Ir8Pd (I4/mmm)

The starting structure is a guess, made by putting other elements into a known structure and scaling its cell.

How was it computed?
We optimised the atoms and lattice with plane-wave r2SCAN in VASP, keeping the symmetry. For comparison we relaxed it with PBEsol (VASP) and the machine-learned potential PET-MAD-S 1.6.

Computing times, on virtual CPUs of a shared Intel Xeon server
Method | k-points | One run
r2SCAN (VASP) | 8×8×8 | 3.6 min on 2 CPUs
PBEsol (VASP) | 8×8×8 | 2.5 min on 1 CPU
PET-MAD-S 1.6 | n/a | under 1 s on 1 CPU
One run is the wall time to compute the 9-atom cell from scratch, at fixed geometry with those k-points, plus any analysis of its bands, orbitals and charges, which differs between methods.

The density of states is a broadened average over interpolated bands, and can be 20% or more from the value at the Fermi level itself.

What does the calculation predict?
Property | r2SCAN | PBEsol | PET-MAD-S 1.6
Formation energy (eV/atom) | 0.055 | 0.048 | 0.051
Volume per atom (Å³) | 14.36 | 14.13 | 14.33
Bulk modulus (GPa) | n/a | 364 | 268
Density of states at E_F (states/eV per atom) | 1.02 | 1.03 | n/a
Shear modulus (GPa) | n/a | 208 | 165

It has no band gap in r2SCAN, and the states at the Fermi level are mainly Ir d.

What is known of its stability?
At 0 K, PBEsol finds no imaginary vibration at the zone centre. In r2SCAN it is unstable against its elements.

Where are the atoms?
The crystal is tetragonal (I4/mmm). Its primitive cell in JSON:
{"lattice_angstrom": [[-4.0946, 4.0946, 1.927], [4.0946, -4.0946, 1.927], [4.0946, 4.0946, -1.927]], "species": ["Pd", "Ir", "Ir", "Ir", "Ir", "Ir", "Ir", "Ir", "Ir"], "fractional": [[0.0, 0.0, 0.0], [0.3298, 0.3298, 0.6597], [0.6702, 0.6702, 0.3403], [0.3298, 0.6702, 0.0], [0.6702, 0.3298, 0.0], [0.0, 0.3357, 0.3357], [0.0, 0.6643, 0.6643], [0.3357, 0.0, 0.3357], [0.6643, 0.0, 0.6643]]}